Relaxed structures: P-6m2 WN(0001) on P-3m1 CaMg2Sb2(0001)

19 cells of WN(0001) on 7 of CaMg2Sb2(0001), with [8-1-70] along [5-4-10]; the film is strained by −0.8% and −0.8% in the plane and +0.7% along its normal. The learned potential PET-MAD placed the film on the substrate, for up to three pairs of terminations. DFT then relaxed up to 6 Å on each side of the interface, with the rest of the substrate held and the rest of the film rigid, and the same atoms of each slab alone.

The interface (21 Ca, 42 Mg, 76 N, 42 Sb and 76 W atoms), relaxed in r2SCAN+rVV10:
257
Lattice="-2.3259 12.0857 0 -9.3036 -8.0572 0 0 0 46.08" pbc="T T F"
Mg -9.306 -2.681 6.922
Mg -4.655 -2.681 6.922
Mg -6.981 1.347 6.922
Mg -2.329 1.347 6.922
Mg -9.306 5.376 6.922
Mg -4.655 5.376 6.922
Mg -2.329 9.404 6.922
Sb -9.305 -5.368 7.517
Sb -6.979 -1.34 7.517
Sb -2.327 -1.34 7.517
Sb -9.305 2.689 7.517
Sb -4.653 2.689 7.517
Sb -6.979 6.717 7.517
Sb -2.327 6.717 7.517
Ca -9.3 -8.055 9.473
Ca -6.974 -4.027 9.473
Ca -9.3 0.002 9.473
Ca -4.648 0.002 9.473
Ca -6.974 4.031 9.473
Ca -2.322 4.031 9.473
Ca -4.648 8.059 9.473
Sb -9.304 -2.686 11.3
Sb -4.652 -2.686 11.3
Sb -6.978 1.343 11.3
Sb -2.326 1.343 11.3
Sb -9.304 5.371 11.3
Sb -4.652 5.371 11.3
Sb -2.326 9.4 11.3
Mg -9.304 -5.371 12.227
Mg -6.978 -1.343 12.227
Mg -2.326 -1.343 12.227
Mg -9.304 2.686 12.227
Mg -4.652 2.686 12.227
Mg -6.978 6.714 12.227
Mg -2.326 6.714 12.227
Mg -9.304 -2.686 14.205
Mg -4.652 -2.686 14.205
Mg -6.978 1.343 14.205
Mg -2.326 1.343 14.205
Mg -9.304 5.371 14.205
Mg -4.652 5.371 14.205
Mg -2.326 9.4 14.205
Sb -9.304 -5.371 15.133
Sb -6.978 -1.343 15.133
Sb -2.326 -1.343 15.133
Sb -9.304 2.686 15.133
Sb -4.652 2.686 15.133
Sb -6.978 6.714 15.133
Sb -2.326 6.714 15.133
Ca -6.978 -4.029 16.985
Ca -9.304 0 16.985
Ca -4.652 0 16.985
Ca 0 0 16.985
Ca -6.978 4.029 16.985
Ca -2.326 4.029 16.985
Ca -4.652 8.057 16.985
Sb -9.304 -2.686 18.838
Sb -4.652 -2.686 18.838
Sb -6.978 1.343 18.838
Sb -2.326 1.343 18.838
Sb -9.304 5.371 18.838
Sb -4.652 5.371 18.838
Sb -2.326 9.4 18.838
Mg -9.304 -5.371 19.765
Mg -6.978 -1.343 19.765
Mg -2.326 -1.343 19.765
Mg -9.304 2.686 19.765
Mg -4.652 2.686 19.765
Mg -6.978 6.714 19.765
Mg -2.326 6.714 19.765
Mg -9.304 -2.686 21.743
Mg -4.652 -2.686 21.743
Mg -6.978 1.343 21.743
Mg -2.326 1.343 21.743
Mg -9.304 5.371 21.743
Mg -4.652 5.371 21.743
Mg -2.326 9.4 21.743
Sb -9.344 -5.356 22.622
Sb -9.296 2.639 22.622
Sb -6.942 6.742 22.621
Sb -2.382 -1.362 22.695
Sb -6.964 -1.286 22.693
Sb -4.607 2.646 22.695
Sb -2.324 6.714 22.759
Ca -9.309 0.128 24.449
Ca -2.202 3.97 24.443
Ca -4.758 7.978 24.443
Ca -7.139 -3.754 24.52
Ca -6.652 4.033 24.52
Ca -2.476 11.8 24.517
Ca -4.651 -0.01 24.862
Sb -9.299 5.368 25.032
Sb -9.48 -3.29 27.038
Sb -5.133 -2.692 26.973
Mg -2.338 -1.977 27.032
Mg -7.493 -1.017 27.029
Sb -2.07 0.908 26.968
Sb -11.013 1.475 27.037
Sb -6.726 1.768 26.975
Mg -4.088 2.967 27.031
Sb -5.073 5.822 27.033
Mg -2.318 6.701 26.984
Mg -8.649 -6.126 27.09
Mg -8.974 3.615 27.087
Mg -7.942 6.524 27.089
W -6.319 -3.951 29.387
W -3.647 -3.103 29.389
W -8.454 -2.058 29.417
W -5.719 -1.245 29.385
W -3.032 -0.32 29.381
W -10.526 -0.137 29.396
W -0.389 0.523 29.389
W -7.822 0.684 29.388
W -5.177 1.547 29.384
W -2.457 2.403 29.385
W -9.945 2.596 29.449
W -7.228 3.418 29.39
W -4.511 4.322 29.416
W -1.811 5.157 29.395
W -9.292 5.364 29.393
W -6.571 6.185 29.448
W -3.915 7.043 29.391
W -3.284 9.8 29.42
W -9.038 -4.777 29.453
N -8.574 -6.368 30.849
N -2.564 -1.909 30.838
N -7.327 -0.855 30.841
N -4.034 2.743 30.838
N -7.919 -3.611 30.886
N -5.254 -2.758 30.861
N -10.035 -1.7 30.858
N -4.64 -0.008 30.858
N -1.96 0.836 30.86
N -9.411 1.036 30.882
N -6.719 1.896 30.863
N -1.354 3.597 30.882
N -8.8 3.793 30.854
N -6.122 4.633 30.884
N -3.411 5.51 30.854
N -8.181 6.577 30.852
N -5.488 7.425 30.885
N -2.807 8.251 30.858
N -2.209 11.039 30.888
W -9.044 -4.809 32.283
W -6.347 -3.966 32.285
W -3.653 -3.11 32.278
W -8.424 -2.058 32.282
W -5.732 -1.2 32.274
W -3.055 -0.361 32.273
W -10.512 -0.143 32.285
W -0.356 0.488 32.285
W -7.814 0.69 32.279
W -5.119 1.538 32.275
W -2.441 2.391 32.277
W -9.9 2.599 32.283
W -7.209 3.452 32.285
W -4.514 4.303 32.278
W -1.815 5.147 32.286
W -9.286 5.366 32.262
W -6.589 6.213 32.284
W -3.906 7.053 32.287
W -3.294 9.819 32.281
N -8.55 -6.366 33.715
N -7.943 -3.612 33.736
N -5.249 -2.761 33.721
N -2.556 -1.913 33.722
N -10.021 -1.702 33.72
N -7.329 -0.857 33.72
N -4.636 -0.006 33.743
N -1.945 0.838 33.721
N -9.409 1.053 33.732
N -6.714 1.899 33.721
N -4.027 2.75 33.717
N -1.332 3.594 33.728
N -8.801 3.814 33.717
N -6.105 4.658 33.73
N -3.412 5.502 33.719
N -8.188 6.561 33.716
N -5.494 7.418 33.734
N -2.802 8.264 33.72
N -2.187 11.017 33.733
W -9.038 -4.814 35.172
W -6.345 -3.966 35.172
W -3.651 -3.118 35.172
W -8.426 -2.058 35.172
W -5.732 -1.21 35.172
W -3.039 -0.362 35.172
W -10.507 -0.15 35.172
W -0.346 0.486 35.172
W -7.814 0.698 35.172
W -5.12 1.546 35.172
W -2.427 2.395 35.172
W -9.895 2.607 35.172
W -7.201 3.455 35.172
W -4.508 4.303 35.172
W -1.815 5.151 35.172
W -9.283 5.363 35.172
W -6.589 6.211 35.172
W -3.896 7.059 35.172
W -3.284 9.816 35.172
N -8.548 -6.369 36.551
N -7.936 -3.612 36.551
N -5.243 -2.764 36.551
N -2.55 -1.916 36.551
N -10.017 -1.704 36.551
N -7.324 -0.856 36.551
N -4.631 -0.008 36.551
N -1.938 0.84 36.551
N -9.405 1.052 36.551
N -6.712 1.9 36.551
N -4.019 2.749 36.551
N -1.325 3.597 36.551
N -8.793 3.809 36.551
N -6.1 4.657 36.551
N -3.407 5.505 36.551
N -8.181 6.565 36.551
N -5.487 7.413 36.551
N -2.794 8.261 36.551
N -2.182 11.018 36.551
W -9.037 -4.812 38.085
W -6.344 -3.964 38.085
W -3.651 -3.116 38.085
W -8.425 -2.056 38.085
W -5.732 -1.208 38.085
W -3.039 -0.36 38.085
W -10.506 -0.148 38.085
W -0.346 0.488 38.085
W -7.813 0.7 38.085
W -5.12 1.548 38.085
W -2.427 2.396 38.085
W -9.894 2.608 38.085
W -7.201 3.457 38.085
W -4.508 4.305 38.085
W -1.815 5.153 38.085
W -9.282 5.365 38.085
W -6.589 6.213 38.085
W -3.896 7.061 38.085
W -3.284 9.818 38.085
N -8.55 -6.366 39.223
N -7.938 -3.61 39.223
N -5.245 -2.762 39.223
N -2.552 -1.913 39.223
N -10.019 -1.701 39.223
N -7.326 -0.853 39.223
N -4.633 -0.005 39.223
N -1.94 0.843 39.223
N -9.407 1.055 39.223
N -6.714 1.903 39.223
N -4.021 2.751 39.223
N -1.328 3.599 39.223
N -8.795 3.811 39.223
N -6.102 4.659 39.223
N -3.409 5.508 39.223
N -8.183 6.568 39.223
N -5.49 7.416 39.223
N -2.797 8.264 39.223
N -2.185 11.02 39.223

The strained slab of P-6m2 WN(0001) alone (76 N and 76 W atoms), relaxed in r2SCAN+rVV10:
152
Lattice="-2.3259 12.0857 0 -9.3036 -8.0572 0 0 0 23.04" pbc="T T F"
W -9.054 -4.801 6.593
W -6.361 -3.953 6.593
W -3.668 -3.105 6.593
W -8.442 -2.045 6.593
W -5.749 -1.197 6.593
W -3.056 -0.349 6.593
W -10.523 -0.137 6.593
W -0.363 0.499 6.593
W -7.83 0.711 6.593
W -5.137 1.559 6.593
W -2.444 2.408 6.593
W -9.911 2.62 6.593
W -7.218 3.468 6.593
W -4.525 4.316 6.593
W -1.832 5.164 6.593
W -9.299 5.376 6.593
W -6.606 6.224 6.593
W -3.913 7.072 6.593
W -3.301 9.829 6.593
N -8.562 -6.356 8.028
N -7.95 -3.599 8.028
N -5.257 -2.751 8.028
N -2.563 -1.903 8.028
N -10.031 -1.691 8.028
N -7.338 -0.843 8.028
N -4.645 0.005 8.028
N -1.951 0.853 8.028
N -9.419 1.065 8.028
N -6.726 1.913 8.028
N -4.032 2.762 8.028
N -1.339 3.61 8.028
N -8.807 3.822 8.028
N -6.113 4.67 8.028
N -3.42 5.518 8.028
N -8.194 6.578 8.028
N -5.501 7.426 8.028
N -2.808 8.274 8.028
N -2.196 11.031 8.028
W -9.051 -4.809 9.449
W -6.358 -3.961 9.449
W -3.665 -3.113 9.449
W -8.439 -2.053 9.449
W -5.746 -1.204 9.449
W -3.053 -0.356 9.449
W -10.52 -0.144 9.449
W -0.359 0.492 9.449
W -7.827 0.704 9.449
W -5.134 1.552 9.449
W -2.441 2.4 9.449
W -9.908 2.612 9.449
W -7.215 3.46 9.449
W -4.522 4.308 9.449
W -1.828 5.156 9.448
W -9.296 5.368 9.449
W -6.603 6.217 9.449
W -3.91 7.065 9.449
W -3.297 9.821 9.449
N -8.562 -6.364 10.905
N -7.95 -3.608 10.905
N -5.257 -2.76 10.905
N -2.564 -1.912 10.905
N -10.031 -1.7 10.905
N -7.338 -0.852 10.905
N -4.645 -0.003 10.905
N -1.952 0.845 10.905
N -9.419 1.057 10.905
N -6.726 1.905 10.905
N -4.033 2.753 10.905
N -1.339 3.601 10.905
N -8.807 3.813 10.905
N -6.114 4.661 10.905
N -3.421 5.509 10.905
N -8.195 6.569 10.905
N -5.502 7.418 10.905
N -2.809 8.266 10.905
N -2.196 11.022 10.905
W -9.05 -4.817 12.349
W -6.356 -3.969 12.349
W -3.663 -3.121 12.349
W -8.438 -2.061 12.349
W -5.744 -1.213 12.349
W -3.051 -0.365 12.349
W -10.519 -0.153 12.349
W -0.358 0.483 12.349
W -7.825 0.695 12.349
W -5.132 1.544 12.349
W -2.439 2.392 12.349
W -9.906 2.604 12.349
W -7.213 3.452 12.349
W -4.52 4.3 12.349
W -1.827 5.148 12.349
W -9.294 5.36 12.349
W -6.601 6.208 12.349
W -3.908 7.056 12.349
W -3.296 9.813 12.349
N -8.56 -6.372 13.728
N -7.948 -3.615 13.728
N -5.255 -2.767 13.728
N -2.562 -1.919 13.728
N -10.029 -1.707 13.728
N -7.336 -0.859 13.728
N -4.643 -0.011 13.728
N -1.949 0.837 13.728
N -9.417 1.049 13.728
N -6.724 1.898 13.728
N -4.03 2.746 13.728
N -1.337 3.594 13.728
N -8.805 3.806 13.728
N -6.112 4.654 13.728
N -3.418 5.502 13.728
N -8.193 6.562 13.728
N -5.499 7.41 13.728
N -2.806 8.258 13.728
N -2.194 11.015 13.728
W -9.049 -4.815 15.262
W -6.356 -3.967 15.262
W -3.663 -3.119 15.262
W -8.437 -2.059 15.262
W -5.744 -1.211 15.262
W -3.051 -0.363 15.262
W -10.518 -0.151 15.262
W -0.358 0.485 15.262
W -7.825 0.697 15.262
W -5.132 1.545 15.262
W -2.439 2.394 15.262
W -9.906 2.606 15.262
W -7.213 3.454 15.262
W -4.52 4.302 15.262
W -1.827 5.15 15.262
W -9.294 5.362 15.262
W -6.601 6.21 15.262
W -3.908 7.058 15.262
W -3.296 9.815 15.262
N -8.562 -6.369 16.4
N -7.95 -3.613 16.4
N -5.257 -2.765 16.4
N -2.564 -1.916 16.4
N -10.031 -1.704 16.4
N -7.338 -0.856 16.4
N -4.645 -0.008 16.4
N -1.952 0.84 16.4
N -9.419 1.052 16.4
N -6.726 1.9 16.4
N -4.033 2.748 16.4
N -1.34 3.596 16.4
N -8.807 3.808 16.4
N -6.114 4.657 16.4
N -3.421 5.505 16.4
N -8.195 6.565 16.4
N -5.502 7.413 16.4
N -2.809 8.261 16.4
N -2.197 11.018 16.4

The interface (21 Ca, 42 Mg, 76 N, 42 Sb and 76 W atoms), relaxed in r2SCAN+rVV10:
257
Lattice="-2.3259 12.0857 0 -9.3036 -8.0572 0 0 0 46.08" pbc="T T F"
Mg -9.306 -2.681 7.131
Mg -4.655 -2.681 7.131
Mg -6.981 1.347 7.131
Mg -2.329 1.347 7.131
Mg -9.306 5.376 7.131
Mg -4.655 5.376 7.131
Mg -2.329 9.404 7.131
Sb -9.305 -5.368 7.725
Sb -6.979 -1.34 7.725
Sb -2.327 -1.34 7.725
Sb -9.305 2.689 7.725
Sb -4.653 2.689 7.725
Sb -6.979 6.717 7.725
Sb -2.327 6.717 7.725
Ca -9.3 -8.055 9.682
Ca -6.974 -4.027 9.682
Ca -9.3 0.002 9.682
Ca -4.648 0.002 9.682
Ca -6.974 4.031 9.682
Ca -2.322 4.031 9.682
Ca -4.648 8.059 9.682
Sb -9.304 -2.686 11.508
Sb -4.652 -2.686 11.508
Sb -6.978 1.343 11.508
Sb -2.326 1.343 11.508
Sb -9.304 5.371 11.508
Sb -4.652 5.371 11.508
Sb -2.326 9.4 11.508
Mg -9.304 -5.371 12.436
Mg -6.978 -1.343 12.436
Mg -2.326 -1.343 12.436
Mg -9.304 2.686 12.436
Mg -4.652 2.686 12.436
Mg -6.978 6.714 12.436
Mg -2.326 6.714 12.436
Mg -9.304 -2.686 14.414
Mg -4.652 -2.686 14.414
Mg -6.978 1.343 14.414
Mg -2.326 1.343 14.414
Mg -9.304 5.371 14.414
Mg -4.652 5.371 14.414
Mg -2.326 9.4 14.414
Sb -9.304 -5.371 15.341
Sb -6.978 -1.343 15.341
Sb -2.326 -1.343 15.341
Sb -9.304 2.686 15.341
Sb -4.652 2.686 15.341
Sb -6.978 6.714 15.341
Sb -2.326 6.714 15.341
Ca -6.978 -4.029 17.194
Ca -9.304 0 17.194
Ca -4.652 0 17.194
Ca 0 0 17.194
Ca -6.978 4.029 17.194
Ca -2.326 4.029 17.194
Ca -4.652 8.057 17.194
Sb -9.304 -2.686 19.046
Sb -4.652 -2.686 19.046
Sb -6.978 1.343 19.046
Sb -2.326 1.343 19.046
Sb -9.304 5.371 19.046
Sb -4.652 5.371 19.046
Sb -2.326 9.4 19.046
Mg -9.304 -5.371 19.974
Mg -6.978 -1.343 19.974
Mg -2.326 -1.343 19.974
Mg -9.304 2.686 19.974
Mg -4.652 2.686 19.974
Mg -6.978 6.714 19.974
Mg -2.326 6.714 19.974
Mg -9.304 -2.686 21.952
Mg -4.652 -2.686 21.952
Mg -6.978 1.343 21.952
Mg -2.326 1.343 21.952
Mg -9.304 5.371 21.952
Mg -4.652 5.371 21.952
Mg -2.326 9.4 21.952
Sb -4.657 2.656 22.835
Sb -7.011 6.732 22.834
Sb -2.301 6.733 22.836
Sb -9.282 -5.365 22.858
Sb -2.346 -1.32 22.853
Sb -9.317 2.666 22.857
Sb -6.983 -1.342 23.043
Ca -7.034 3.929 24.614
Ca -2.229 4.047 24.601
Ca -4.749 8.159 24.615
Ca -0.015 0.008 24.709
Ca -6.97 -4.175 24.832
Ca -9.451 0.071 24.832
Ca -4.554 0.088 24.82
Sb -4.67 5.387 25.71
Sb -2.24 1.525 26.297
Sb -9.234 5.185 26.312
Sb -2.566 9.427 26.289
Sb -4.74 -3.01 26.892
Sb -9.587 -2.467 26.888
Sb -6.686 1.499 26.891
Mg -7.002 -1.311 27.09
Mg -3.155 6.743 27.542
Mg -9.576 2.367 27.648
Mg -4.21 3.472 27.595
Mg -6.567 5.926 27.612
Mg -8.936 -5.379 27.653
Mg -2.576 -0.955 27.656
N -9.705 -2.2 29.047
N -6.442 1.435 29.049
N -7.67 -4.117 29.122
N -4.931 -3.212 29.05
N -7.028 -1.324 29.109
N -4.291 -0.486 29.123
N -9.124 0.626 29.12
N -5.793 4.2 29.086
N -3.124 5.037 29.085
N -7.894 6.095 29.15
N -5.193 6.928 29.092
N -2.495 7.798 29.147
N -8.262 -6.822 29.152
N -1.652 0.354 29.152
N -3.718 2.271 29.151
N -11.171 2.492 29.152
N -1.021 3.115 29.155
N -8.511 3.34 29.155
N -4.574 9.712 29.152
W -6.553 -2.891 30.302
W -8.624 -0.956 30.302
W -5.913 -0.128 30.303
W -5.324 2.636 30.342
W -2.613 3.482 30.343
W -7.401 4.532 30.342
W -2.009 6.227 30.339
W -6.781 7.303 30.346
W -4.1 8.15 30.334
W -7.147 -5.636 30.36
W -9.225 -3.735 30.367
W -3.845 -2.023 30.367
W -3.239 0.73 30.36
W -10.704 0.93 30.358
W -0.556 1.556 30.371
W -8.02 1.782 30.364
W -10.097 3.711 30.372
W -4.703 5.39 30.351
W -3.462 10.896 30.371
N -8.259 -6.829 31.822
N -7.636 -4.084 31.796
N -4.962 -3.232 31.753
N -9.717 -2.163 31.751
N -7.031 -1.324 31.752
N -4.336 -0.471 31.796
N -1.65 0.364 31.823
N -9.116 0.58 31.794
N -6.413 1.423 31.752
N -3.725 2.29 31.802
N -11.183 2.49 31.823
N -1.034 3.119 31.813
N -8.504 3.344 31.812
N -5.808 4.186 31.782
N -3.107 5.035 31.785
N -7.877 6.09 31.803
N -5.194 6.948 31.784
N -2.51 7.785 31.798
N -4.574 9.699 31.81
W -7.147 -5.639 33.234
W -9.239 -3.718 33.225
W -6.535 -2.872 33.209
W -3.854 -2.046 33.226
W -8.622 -0.985 33.208
W -5.941 -0.123 33.207
W -3.239 0.73 33.232
W -10.708 0.927 33.232
W -0.543 1.567 33.24
W -7.997 1.782 33.225
W -5.323 2.624 33.221
W -2.626 3.482 33.227
W -10.092 3.696 33.238
W -7.395 4.537 33.227
W -4.705 5.387 33.222
W -2.002 6.235 33.221
W -6.79 7.306 33.222
W -4.096 8.141 33.224
W -3.478 10.899 33.239
N -8.248 -6.847 34.66
N -7.636 -4.091 34.66
N -4.943 -3.243 34.66
N -9.717 -2.183 34.66
N -7.024 -1.335 34.66
N -4.331 -0.487 34.66
N -1.637 0.362 34.66
N -9.105 0.574 34.66
N -6.412 1.422 34.66
N -3.719 2.27 34.66
N -11.186 2.482 34.66
N -1.025 3.118 34.66
N -8.493 3.33 34.66
N -5.8 4.178 34.66
N -3.107 5.026 34.66
N -7.881 6.086 34.66
N -5.188 6.935 34.66
N -2.494 7.783 34.66
N -4.576 9.691 34.66
W -7.141 -5.644 36.115
W -9.222 -3.736 36.115
W -6.529 -2.888 36.115
W -3.835 -2.04 36.115
W -8.61 -0.98 36.115
W -5.917 -0.132 36.115
W -3.223 0.716 36.115
W -10.691 0.928 36.115
W -0.53 1.565 36.115
W -7.998 1.777 36.115
W -5.304 2.625 36.115
W -2.611 3.473 36.115
W -10.079 3.685 36.115
W -7.386 4.533 36.115
W -4.692 5.381 36.115
W -1.999 6.229 36.115
W -6.773 7.289 36.115
W -4.08 8.137 36.115
W -3.468 10.894 36.115
N -8.244 -6.846 37.502
N -7.632 -4.089 37.502
N -4.939 -3.241 37.502
N -9.713 -2.181 37.502
N -7.02 -1.333 37.502
N -4.327 -0.485 37.502
N -1.634 0.363 37.502
N -9.101 0.575 37.502
N -6.408 1.423 37.502
N -3.715 2.271 37.502
N -11.182 2.483 37.502
N -1.022 3.119 37.502
N -8.489 3.332 37.502
N -5.796 4.18 37.502
N -3.103 5.028 37.502
N -7.877 6.088 37.502
N -5.184 6.936 37.502
N -2.491 7.784 37.502
N -4.572 9.692 37.502
W -7.143 -5.643 38.933
W -9.224 -3.735 38.933
W -6.531 -2.887 38.933
W -3.838 -2.038 38.933
W -8.612 -0.978 38.933
W -5.919 -0.13 38.933
W -3.226 0.718 38.933
W -10.693 0.93 38.933
W -0.533 1.566 38.933
W -8 1.778 38.933
W -5.307 2.626 38.933
W -2.614 3.474 38.933
W -10.081 3.686 38.933
W -7.388 4.534 38.933
W -4.695 5.383 38.933
W -2.002 6.231 38.933
W -6.776 7.291 38.933
W -4.083 8.139 38.933
W -3.471 10.895 38.933

The strained slab of P-6m2 WN(0001) alone (76 N and 76 W atoms), relaxed in r2SCAN+rVV10:
152
Lattice="-2.3259 12.0857 0 -9.3036 -8.0572 0 0 0 23.04" pbc="T T F"
N -8.28 -6.82 6.631
N -7.668 -4.063 6.631
N -4.975 -3.215 6.631
N -9.749 -2.155 6.631
N -7.056 -1.307 6.631
N -4.363 -0.459 6.631
N -1.669 0.389 6.631
N -9.137 0.601 6.631
N -6.444 1.449 6.631
N -3.751 2.298 6.631
N -11.218 2.51 6.631
N -1.058 3.146 6.631
N -8.525 3.358 6.631
N -5.832 4.206 6.631
N -3.139 5.054 6.631
N -7.913 6.114 6.631
N -5.22 6.962 6.631
N -2.526 7.81 6.631
N -4.607 9.719 6.631
W -7.181 -5.624 7.766
W -9.262 -3.715 7.766
W -6.569 -2.867 7.766
W -3.876 -2.019 7.766
W -8.65 -0.959 7.766
W -5.957 -0.111 7.766
W -3.264 0.737 7.766
W -10.731 0.949 7.766
W -0.57 1.585 7.766
W -8.038 1.797 7.766
W -5.345 2.646 7.766
W -2.651 3.494 7.766
W -10.119 3.706 7.766
W -7.426 4.554 7.766
W -4.733 5.402 7.766
W -2.039 6.25 7.766
W -6.814 7.31 7.766
W -4.12 8.158 7.766
W -3.508 10.915 7.766
N -8.282 -6.823 9.291
N -7.67 -4.067 9.291
N -4.977 -3.219 9.291
N -9.751 -2.158 9.291
N -7.058 -1.31 9.291
N -4.365 -0.462 9.291
N -1.672 0.386 9.291
N -9.139 0.598 9.291
N -6.446 1.446 9.291
N -3.753 2.294 9.291
N -11.22 2.506 9.291
N -1.06 3.142 9.291
N -8.527 3.354 9.291
N -5.834 4.202 9.291
N -3.141 5.051 9.291
N -7.915 6.111 9.291
N -5.222 6.959 9.291
N -2.529 7.807 9.291
N -4.61 9.715 9.291
W -7.183 -5.62 10.682
W -9.264 -3.712 10.682
W -6.571 -2.864 10.682
W -3.877 -2.015 10.682
W -8.652 -0.955 10.682
W -5.959 -0.107 10.682
W -3.265 0.741 10.682
W -10.733 0.953 10.682
W -0.572 1.589 10.682
W -8.04 1.801 10.682
W -5.346 2.649 10.682
W -2.653 3.497 10.682
W -10.121 3.709 10.682
W -7.428 4.558 10.682
W -4.734 5.406 10.682
W -2.041 6.254 10.682
W -6.815 7.314 10.682
W -4.122 8.162 10.682
W -3.51 10.919 10.682
N -8.281 -6.829 12.127
N -7.669 -4.073 12.127
N -4.976 -3.225 12.127
N -9.75 -2.164 12.127
N -7.057 -1.316 12.127
N -4.364 -0.468 12.127
N -1.671 0.38 12.127
N -9.138 0.592 12.127
N -6.445 1.44 12.127
N -3.752 2.288 12.127
N -11.219 2.5 12.127
N -1.059 3.136 12.127
N -8.526 3.348 12.127
N -5.833 4.196 12.127
N -3.14 5.044 12.127
N -7.914 6.105 12.127
N -5.221 6.953 12.127
N -2.528 7.801 12.127
N -4.609 9.709 12.127
W -7.174 -5.626 13.581
W -9.255 -3.718 13.581
W -6.562 -2.87 13.581
W -3.869 -2.022 13.581
W -8.643 -0.962 13.581
W -5.95 -0.114 13.581
W -3.257 0.735 13.581
W -10.724 0.947 13.581
W -0.564 1.583 13.581
W -8.031 1.795 13.581
W -5.338 2.643 13.581
W -2.645 3.491 13.581
W -10.112 3.703 13.581
W -7.419 4.551 13.581
W -4.726 5.399 13.581
W -2.033 6.247 13.581
W -6.807 7.308 13.581
W -4.114 8.156 13.581
W -3.502 10.912 13.581
N -8.278 -6.828 14.969
N -7.665 -4.071 14.969
N -4.972 -3.223 14.969
N -9.747 -2.163 14.969
N -7.053 -1.315 14.969
N -4.36 -0.467 14.969
N -1.667 0.381 14.969
N -9.134 0.593 14.969
N -6.441 1.442 14.969
N -3.748 2.29 14.969
N -11.216 2.502 14.969
N -1.055 3.138 14.969
N -8.522 3.35 14.969
N -5.829 4.198 14.969
N -3.136 5.046 14.969
N -7.91 6.106 14.969
N -5.217 6.954 14.969
N -2.524 7.802 14.969
N -4.605 9.711 14.969
W -7.177 -5.625 16.4
W -9.258 -3.716 16.4
W -6.565 -2.868 16.4
W -3.872 -2.02 16.4
W -8.646 -0.96 16.4
W -5.953 -0.112 16.4
W -3.26 0.736 16.4
W -10.727 0.948 16.4
W -0.566 1.584 16.4
W -8.034 1.796 16.4
W -5.34 2.644 16.4
W -2.647 3.493 16.4
W -10.115 3.705 16.4
W -7.422 4.553 16.4
W -4.728 5.401 16.4
W -2.035 6.249 16.4
W -6.809 7.309 16.4
W -4.116 8.157 16.4
W -3.504 10.914 16.4
